Relaxed point defects in Cu2SnTeS2 (Imm2)

Each is one defect in a periodic cell, named by the atoms that it adds and removes. Nearby atoms may have rearranged, and its site needn't be the most stable one. Unless it was free, the lattice is the bulk crystal's, which may come from another functional.

One Cu vacancy (Cu23S24Sn12Te12), relaxed in r2SCAN:
71
Lattice="0 0 11.2942 0 -11.8992 11.2942 12.0961 0 22.5883" pbc="T T T"
Sn 0 -0.015 0.535
Te 2.023 -0.006 4.235
Cu 0 -3.709 5.652
Te 0 -5.941 7.057
S 0 -2.134 7.32
Cu 2.006 -2.238 8.496
S 2.007 -3.831 10.146
Cu 4.022 -3.715 11.296
Cu 0 -3.858 11.367
Te 0 -6.165 12.638
S 0 -9.853 13.037
S 0 -2.197 12.95
S 4.028 -2.131 12.959
Cu 2.008 -9.67 14.126
Cu 2.007 -2.244 14.111
Cu 6.048 -2.221 14.108
Sn 1.972 -5.95 14.566
S 2.019 -8.078 15.785
S 2.012 -3.821 15.778
S 6.048 -3.778 15.788
Cu 0 -8.179 16.945
Cu 4.028 -8.196 16.946
Cu 4.025 -3.705 16.939
Sn 0 -11.88 17.446
Sn 4.032 -0.019 17.443
Sn 8.064 -0.019 17.443
Te 4.036 -5.941 18.316
S 4.029 -9.77 18.611
S 0 -9.738 18.63
S 4.029 -2.155 18.629
S 8.067 -2.155 18.629
Cu 2.024 -9.612 19.787
Cu 6.048 -2.252 19.778
Sn 6.048 -5.953 20.238
Sn 2.037 -5.971 20.257
Te 1.999 -11.886 21.171
Te 6.048 -0.002 21.164
S 2.082 -8.05 21.436
S 6.048 -8.09 21.422
S 6.048 -3.824 21.444
Cu 4.051 -8.178 22.575
Cu 8.074 -3.715 22.59
Sn 4.021 -11.886 23.074
Te 4.044 -5.947 24
Te 8.052 -5.947 24
S 4.034 -9.748 24.259
S 8.068 -2.131 24.253
Cu 6.048 -9.645 25.406
Cu 10.09 -2.244 25.405
Sn 10.124 -5.95 25.86
Sn 6.048 -5.93 25.924
Te 6.048 -11.889 26.813
Te 10.074 -0.006 26.824
S 6.048 -8.086 27.086
S 10.077 -8.078 27.079
S 10.084 -3.821 27.072
Cu 8.068 -8.196 28.24
Cu 8.071 -3.705 28.233
Te 8.06 -5.941 29.61
S 8.067 -9.77 29.906
Cu 6.048 -9.662 31.05
Cu 10.073 -9.612 31.081
Cu 10.09 -2.238 31.085
Sn 10.059 -5.971 31.551
Te 10.097 -11.886 32.465
S 10.014 -8.05 32.73
S 10.089 -3.831 32.734
Cu 8.045 -8.178 33.869
Sn 8.075 -11.886 34.368
S 8.062 -9.748 35.554
Cu 10.088 -9.67 36.715
